Relaxed structures: Pb3Os on amorphous Al2O3

The learned potential PET-MAD made the oxide and the electrode by melting and quenching. DFT then relaxed the atoms toward forces of 0.1 eV/Å.

A periodic stack of oxide and electrode (Al58O87Os12Pb34), relaxed in r2SCAN:
191
Lattice="10.5 0 0 0 10.5 0 0 0 28.232" pbc="T T T"
O 6.745 3.841 0.234
Al 3.414 6.164 0.168
O 9.58 4.861 0.262
Al 0.849 0.788 0.45
O 7.007 6.326 0.378
Al 6.299 2.137 0.478
O 3.399 4.439 0.46
O 4.524 1.72 0.628
O 2.251 10.136 0.796
Al 4.078 10.466 0.757
O 1.585 6.384 0.935
Al 3.212 2.869 0.993
Al 1.671 8.213 1.001
Al 7.978 5.016 1.115
Al 6.215 7.872 1.097
O 10.329 8.546 1.291
Al 0.184 5.56 1.458
O 4.621 6.924 1.467
O 5.462 9.699 1.576
O 0.227 1.456 1.96
O 6.768 1.688 2.11
O 9.298 6.41 2.251
O 8.599 10.047 2.529
O 7.153 7.958 2.575
O 2.489 8.133 2.625
Al 6.827 10.437 2.617
O 2.813 2.614 2.706
O 0.751 4.41 2.651
O 7.911 4.38 2.739
Al 9.015 8.268 2.682
Al 1.043 2.698 2.973
Al 3.822 6.904 3.085
Al 9.746 0.717 3.376
Al 7.156 2.947 3.485
O 3.204 5.329 3.652
Al 8.594 5.775 3.819
O 8.385 1.731 4.019
O 5.417 3.248 4.008
Al 1.598 8.69 4.016
Al 3.595 3.516 4.132
Al 1.348 5.28 4.231
O 0.215 9.775 4.171
O 6.386 9.883 4.224
O 0.397 1.857 4.349
Al 6.609 7.962 4.348
O 8.873 7.682 4.391
O 4.748 7.677 4.453
O 6.937 6.149 4.562
O 10.021 5.197 4.733
O 1.409 7.066 4.76
O 1.925 3.751 5.035
O 2.77 9.582 4.959
O 7.587 3.627 5.351
O 3.903 2.092 5.546
Al 8.457 2.043 5.823
Al 5.578 2.81 5.818
Al 3.911 8.471 5.835
Al 3.244 0.52 5.929
Al 0.949 2.491 5.919
Al 6.893 5.145 6.008
Al 0.122 10.174 6.011
Al 6.423 10.218 5.967
O 9.142 0.468 6.241
Al 8.731 7.75 6.184
O 7.127 8.542 6.167
O 6.679 1.45 6.264
O 1.526 0.825 6.469
Al 9.807 4.899 6.476
O 4.682 9.983 6.459
O 9.886 3.111 6.557
O 5.486 4.363 6.636
Al 1.273 7.23 6.594
O 10.392 8.458 6.627
O 8.38 5.998 6.742
O 2.883 7.709 6.978
O 0.669 5.725 7.155
Pb 2.335 4.2 8.461
Pb 5.402 5.125 9.467
Pb 3.684 7.603 9.924
Pb 8.022 8.973 10.015
Pb 10.3 3.71 10.16
Pb 0.634 8.043 10.606
Pb 7.847 1.411 10.734
Pb 8.512 6.022 10.793
Os 2.335 5.362 10.962
Pb 3.746 2.794 11.077
Pb 0.825 0.905 11.244
Pb 6.787 3.844 12.138
Pb 6.084 7.61 12.084
Os 4.409 5.481 12.416
Os 0.425 5.716 12.414
Pb 4.149 10.403 12.421
Os 9.399 9.755 12.524
Os 7.028 10.11 12.748
Pb 10.034 3.043 13.401
Os 2.293 4.467 13.412
Os 2.21 2.123 13.468
Os 0.128 7.93 13.462
Pb 2.961 7.615 13.697
Os 4.759 2.926 13.842
Pb 8.491 6.09 14.278
Os 6.088 0.995 14.528
Pb 1.046 10.285 14.733
Pb 5.333 5.423 15.062
Pb 8.14 9.05 15.095
Os 3.588 0.993 15.23
Pb 0.872 5.902 15.63
Pb 4.784 9.104 15.923
Pb 8.569 3.102 16.24
Pb 2.866 3.488 16.195
Os 7.358 0.746 16.542
Pb 9.878 10.428 17.632
Pb 5.136 1.784 17.715
Pb 8.886 7.544 17.935
Pb 2.471 0.301 17.988
Pb 4.926 5.086 18.157
Pb 0.615 3.165 18.435
Pb 3.382 7.819 18.497
Pb 6.545 9.325 18.614
Pb 8.071 4.782 18.716
Pb 0.864 6.148 18.973
Pb 8.035 1.697 19.426
O 3.947 8.476 20.954
O 0.817 2.457 21.142
O 7.024 7.304 21.193
O 1.094 9.788 21.478
O 2.366 5.061 21.562
Al 5.373 7.669 21.635
O 6.422 3.075 21.74
Al 0.432 0.922 21.816
O 4.996 5.869 21.949
Al 1.051 6.3 21.868
Al 2.627 9.082 21.939
O 10.015 7.275 21.981
O 9.385 0.162 22.132
Al 1.448 3.64 22.215
Al 6.286 4.691 22.315
Al 8.262 6.989 22.339
Al 10.028 9.032 22.535
Al 3.717 4.879 22.75
O 2.151 7.509 22.697
O 5.567 8.837 23.019
O 2.903 3.249 23.127
O 7.695 5.455 23.145
O 7.273 0.576 23.156
Al 6.42 2.091 23.201
O 0.537 4.928 23.173
O 8.403 8.411 23.401
O 2.939 10.168 23.377
O 0.379 1.413 23.611
Al 8.947 1.13 23.733
O 5.247 4.06 23.753
Al 7.096 9.473 23.791
O 4.964 1.255 23.996
O 7.951 2.783 24.085
O 0.396 9.273 24.061
Al 4.591 9.867 24.134
O 3.523 5.754 24.335
Al 2.7 7.272 24.346
Al 3.723 2.393 24.402
Al 1.487 0.223 24.487
Al 7.9 4.463 24.65
Al 0.509 5.308 24.875
O 3.722 8.481 25.112
O 1.172 6.92 25.198
O 8.83 0.297 25.289
O 2.392 1.569 25.321
O 6.137 9.657 25.285
Al 4.743 4.909 25.374
O 9.351 5.045 25.485
Al 0.33 8.483 25.619
O 6.577 4.869 25.805
O 3.865 3.432 25.889
O 1.584 9.71 26.14
O 1.095 4.208 26.206
Al 2.269 2.902 26.501
Al 3.138 9.051 26.663
Al 8.743 1.082 26.805
O 9.71 8.034 26.793
Al 9.931 4.157 26.928
O 9.34 2.622 26.998
O 4.62 5.89 26.978
Al 6.297 9.954 26.982
O 4.518 9.946 27.343
O 7.002 1.043 27.462
Al 6.177 5.25 27.488
O 2.827 7.842 27.848
O 9.838 0.15 27.915
O 1.892 2.192 28.112
O 7.318 8.911 28.084
Al 9.208 8.976 28.106

A periodic stack of oxide and electrode (Al58O87Os12Pb34), relaxed in r2SCAN:
191
Lattice="10.5 0 0 0 10.5 0 0 0 27.9838" pbc="T T T"
O 4.413 5.064 0.039
O 5.079 2.128 0.06
O 0.136 7.1 0.225
O 6.398 10.09 0.235
O 7.241 3.828 0.275
Al 6.273 8.377 0.407
Al 5.557 3.805 0.533
O 0.847 1.397 0.674
O 7.969 7.866 0.841
Al 1.046 3.16 0.884
Al 2.905 5.045 1
Al 6.175 1.041 1.076
O 0.951 9.296 1.212
O 4.817 8.12 1.327
Al 8.358 3.321 1.482
O 7.851 1.562 1.695
O 2.656 3.393 1.692
O 10.113 3.684 1.786
O 2.131 6.313 1.954
Al 0.75 7.575 1.951
Al 1.25 0.311 2.068
O 5.225 3.831 2.329
O 5.181 1.195 2.557
O 9.711 6.685 2.639
O 6.531 6.621 2.709
Al 8.112 7.487 2.658
O 2.759 0.778 2.803
Al 3.806 2.55 2.77
O 8.039 4.383 2.847
Al 8.551 0.433 2.874
Al 4.998 7.524 2.926
O 10.323 0.421 3.078
O 7.959 9.264 3.115
Al 6.389 4.903 3.179
Al 9.8 4.953 3.287
Al 4.24 0.036 3.495
O 4.131 6.189 3.699
O 1.37 7.917 3.724
Al 2.309 6.307 3.777
O 4.786 8.938 4.016
O 0.961 5.101 4.065
O 3.259 3.116 4.414
O 8.365 0.992 4.525
O 8.021 7.311 4.738
Al 10.305 0.566 4.883
O 6.373 4.965 4.923
Al 8.018 9.041 4.935
O 4.234 0.773 5.074
O 0.305 2.236 5.093
O 9.216 4.74 5.086
Al 0.654 8.517 5.289
O 9.643 9.469 5.371
O 1.417 10.183 5.482
Al 1.815 3.007 5.564
Al 7.87 5.827 5.636
Al 4.394 5.863 5.573
O 2.63 6.095 5.605
Al 4.312 2.491 5.799
Al 0.935 5.673 5.868
Al 5.156 8.908 5.922
O 6.764 9.867 5.896
Al 7.415 1.172 6.026
O 6.082 2.347 6.077
Al 9.712 3.326 6.097
O 5.339 7.205 6.131
Al 2.926 0.233 6.202
O 0.241 7.168 6.27
O 4.529 4.263 6.482
O 0.81 4.089 6.623
Al 6.291 4.06 6.552
O 2.775 1.966 6.671
O 8.646 2.173 6.802
O 3.855 9.492 6.93
O 7.547 5.059 7.174
Pb 6.532 0.831 9.197
Pb 4.068 6.89 9.573
Pb 8.714 9.11 9.642
Pb 10.092 5.989 9.679
Pb 3.58 10.079 9.742
Pb 9.136 2.977 9.991
Pb 2.129 3.999 10.179
Pb 5.623 3.746 10.269
Pb 7.011 6.487 10.747
Pb 0.57 0.691 11.113
Pb 5.954 9.202 11.537
Pb 3.669 1.898 11.96
Pb 2.436 6.47 12.124
Pb 7.212 1.561 12.28
Os 7.874 4.306 12.264
Os 10.395 5.061 12.373
Pb 9.877 8.018 12.373
Os 9.886 2.669 12.828
Os 1.693 3.482 13.164
Pb 2.402 9.689 13.353
Pb 5.609 4.657 13.745
Os 9.029 5.899 14.162
Pb 9.142 0.019 14.309
Pb 6.857 7.783 14.325
Os 1.1 1.465 14.465
Os 1.335 5.393 14.684
Os 8.29 3.479 14.81
Pb 5.407 0.399 14.966
Pb 3.609 7.067 14.978
Pb 3.084 3.296 15.79
Pb 0.028 7.746 15.897
Os 6.062 3.154 16.044
Os 10.146 2.214 16.125
Os 9.988 4.681 16.242
Os 7.77 1.346 16.385
Pb 2.52 10.437 16.696
Pb 7.027 5.831 16.756
Pb 7.138 9.317 17.501
Pb 1.996 5.966 17.674
Pb 4.426 7.994 17.833
Pb 10.041 10.499 17.978
Pb 5.168 1.22 18.073
Pb 1.011 3.124 18.445
Pb 8.043 3.263 18.402
Pb 4.729 4.432 18.376
Pb 9.567 6.202 18.679
O 3.846 7.351 20.86
O 5.681 9.884 21.04
O 9.438 2.635 21.11
O 2.243 4.666 21.094
Al 2.577 6.311 21.372
O 0.969 7.212 21.473
Al 4.499 8.769 21.627
O 1.393 1.849 21.742
O 6.493 2.402 21.663
Al 8.057 3.398 21.668
O 8.158 5.255 21.715
O 2.918 9.738 21.736
Al 9.579 6.503 21.835
Al 6.584 0.544 21.922
O 0.122 10.106 21.924
Al 1.366 8.881 21.994
Al 10.166 1.413 22.091
O 3.755 2.318 22.142
Al 2.219 3.349 22.134
O 8.717 7.934 22.191
O 8.302 0.455 22.266
Al 2.718 0.856 22.375
Al 5.202 3.171 22.598
O 5.348 4.962 22.674
Al 9.122 9.485 22.714
Al 7.076 5.252 23.132
O 2.865 6.286 23.197
O 4.894 8.202 23.337
O 5.833 0.323 23.542
O 7.768 3.624 23.524
O 10.199 5.987 23.478
Al 4.61 6.401 23.719
O 1.316 8.489 23.735
O 10.259 2.101 23.826
Al 1.317 6.743 23.902
O 2.115 0.569 24.028
O 2.208 3.492 23.964
O 6.597 6.386 24.337
O 5.144 2.936 24.417
O 9.588 9.751 24.428
Al 8.865 2.786 24.685
Al 5.284 9.41 24.731
Al 0.882 9.881 24.82
Al 6.047 1.468 24.863
Al 1.399 2.033 24.853
Al 3.631 3.736 25.064
Al 9.779 5.668 25.214
O 4.188 5.45 25.309
O 7.796 1.421 25.358
O 7.044 9.088 25.351
O 0.958 6.169 25.557
O 9.421 4.074 25.681
Al 7.161 7.341 25.66
Al 8.452 10.219 25.701
O 4.975 0.461 25.806
O 4.265 8.343 25.839
O 0.588 0.91 25.988
O 2.94 2.5 26.141
O 8.831 6.975 26.097
O 1.314 9.018 26.333
Al 4.453 6.49 26.781
Al 2.959 8.805 26.929
Al 3.901 1.23 26.972
O 6.119 7.097 27.065
Al 1.3 6.262 27.24
O 9.375 9.697 27.164
O 2.864 7.049 27.436
Al 0.752 10.399 27.476
Al 9.247 7.964 27.612
O 2.934 10.434 27.618
O 1.527 4.622 27.87

A periodic stack of oxide and electrode (Al58O87Os12Pb34), relaxed in r2SCAN:
191
Lattice="10.5 0 0 0 10.5 0 0 0 28.8752" pbc="T T T"
O 7.902 9.581 0.105
Al 3.64 1.286 0.256
O 4.516 2.829 0.253
O 5.617 7.526 0.401
Al 9.193 5.254 0.459
Al 2 5.46 0.521
O 5.005 10.457 0.554
O 8.607 3.548 0.737
Al 4.374 8.813 0.656
Al 6.157 3.193 0.81
O 1.137 9.61 0.846
Al 9.754 9.591 0.756
O 9.783 0.828 1.015
O 0.339 5.005 0.957
O 8.122 6.395 1.05
Al 6.71 10.497 1.008
O 7.045 1.705 1.111
O 2.143 7.115 1.128
Al 1.169 0.83 1.491
Al 6.518 6.424 1.565
O 5.701 4.784 1.656
Al 8.855 2.088 1.846
O 2.977 1.299 2.042
O 2.491 4.524 2.041
O 9.388 8.758 2.255
O 3.881 8.883 2.352
Al 0.776 4.186 2.547
O 0.247 2.481 2.555
Al 4.147 4.702 2.642
O 6.691 9.687 2.639
Al 2.775 7.535 2.724
O 0.846 0.051 3.205
O 4.077 6.377 3.203
O 6.764 7.124 3.211
Al 7.939 8.513 3.26
O 8.165 1.916 3.428
Al 0.108 8.977 3.54
Al 5.066 9.642 3.517
Al 3.612 1.95 3.567
O 4.449 3.496 3.83
O 1.428 7.79 3.822
O 5.031 0.872 3.879
O 0.022 4.824 3.92
Al 0.603 1.539 4.105
Al 6.79 1.368 4.362
Al 5.367 6.926 4.352
O 2.123 2.396 4.524
O 9.162 8.516 4.598
O 4.962 8.516 4.804
O 7.379 0.066 5.34
O 5.727 5.58 5.39
O 10.386 0.696 5.464
O 6.463 2.661 5.51
O 2.252 5.611 5.515
Al 10.161 4.971 5.595
Al 1.506 7.182 5.587
Al 2.259 3.859 5.764
Al 5.204 3.882 5.866
O 8.496 4.624 6.063
O 10.368 6.669 6.149
Al 8.786 0.382 6.229
Al 9.121 7.946 6.306
O 1.641 8.775 6.303
O 0.589 3.639 6.443
O 3.712 3.415 6.553
Al 7.099 5.68 6.575
Al 7.645 3.19 6.712
O 7.626 7.268 6.774
Al 0.734 10.143 6.791
O 9.541 9.495 7.103
O 8.8 1.946 7.155
O 6.407 4.263 7.402
Al 0.019 2.451 7.709
O 1.085 1.043 7.758
Pb 4.67 9.438 7.822
Pb 3.535 1.617 8.81
Pb 9.982 4.436 9.746
Pb 7.109 9.34 9.665
Pb 3.095 4.528 10.079
Pb 7.984 1.633 10.841
Pb 0.85 1.747 10.804
Pb 3.878 9.284 10.898
Pb 1.273 7.123 11.466
Pb 5.055 2.42 11.775
Pb 7.652 5.156 11.757
Os 1.115 4.364 12.035
Pb 8.854 8.055 12.026
Pb 4.552 6.191 12.252
Os 9.407 3.169 12.775
Pb 6.4 9.834 12.886
Pb 2.588 0.823 13.298
Pb 9.829 0.307 13.377
Os 3.295 3.8 13.549
Os 7.271 1.916 13.747
Os 9.815 5.559 13.69
Os 1.972 5.988 13.951
Pb 3.712 8.463 14.25
Os 0.879 3.635 14.417
Os 5.371 2.943 14.769
Pb 7.643 6.745 14.998
Pb 0.45 8.146 15.022
Os 8.655 3.622 15.155
Os 2.964 2.381 15.579
Pb 4.137 5.65 15.796
Pb 0.097 1.609 16.197
Pb 6.991 0.849 16.431
Os 6.733 4.298 16.385
Pb 0.22 5.307 16.599
Pb 5.66 8.517 16.848
Pb 3.295 0.121 17.128
Os 4.968 2.669 17.236
Pb 10.239 8.279 18.037
Pb 2.138 3.033 18.323
Pb 7.548 6.475 18.308
Pb 2.874 7.897 18.617
Pb 9.302 0.693 18.721
Pb 7.367 3.256 18.944
Pb 4.545 5.091 18.854
Pb 4.724 1.378 19.768
Pb 1.691 0.046 20.018
O 9.109 5.607 20.785
Al 9.892 4.346 21.688
Al 9.804 6.881 21.736
O 0.337 8.243 21.715
O 0.316 2.82 21.765
O 3.539 3.704 21.821
O 9.004 0.385 22.067
Al 2.123 2.739 22.297
O 0.455 5.55 22.449
O 2.218 1.004 22.476
O 6.255 5.567 22.476
O 8.55 3.513 22.64
Al 9.498 1.905 22.65
Al 4.661 4.695 22.699
O 8.399 7.755 22.658
Al 8.896 9.485 23.072
Al 1.157 8.453 23.205
O 3.629 6.055 23.329
O 2.837 8.979 23.253
Al 7.231 4.366 23.421
Al 6.976 6.956 23.376
Al 1.881 5.473 23.586
Al 3.21 0.265 23.684
O 1.823 3.687 23.793
O 5.725 3.54 23.855
O 5.723 8.016 24.003
Al 3.911 7.744 24.085
O 10.427 9.405 24.07
O 1.329 7.034 24.287
O 7.682 9.928 24.324
O 9.524 1.804 24.442
O 3.582 1.859 24.472
O 7.698 5.718 24.564
O 4.334 10.014 24.867
Al 6.069 9.647 25.043
Al 5.176 2.324 25.097
Al 2.662 3.299 25.341
Al 8.255 0.895 25.499
O 6.456 1.181 25.516
O 10.158 4.82 25.503
Al 10.19 3.018 25.624
O 2.346 5.164 25.637
O 3.488 7.738 25.805
Al 10.416 9.155 25.811
Al 0.804 6.231 25.86
O 9.901 7.398 25.922
Al 8.689 6.051 26.071
O 1.299 2.404 26.165
O 4.264 3.359 26.236
O 1.367 9.879 26.493
O 8.994 10.017 26.475
Al 3.806 9.423 26.614
O 8.82 2.387 26.662
O 5.649 8.994 26.736
Al 3.231 6.252 26.834
O 5.029 5.929 27.029
O 7.605 7.288 26.975
Al 1.82 0.972 27.151
O 3.557 0.62 27.305
Al 5.922 7.366 27.443
O 1.528 6.752 27.47
O 8.861 5.062 27.592
Al 8.503 8.682 27.588
Al 4.699 4.162 27.736
Al 8.165 3.459 27.843
O 6.47 3.76 28.005
O 3.181 4.991 28.235
O 3.266 8.622 28.202
O 10.085 8.381 28.331
Al 1.474 8.243 28.611
O 1.797 1.538 28.806
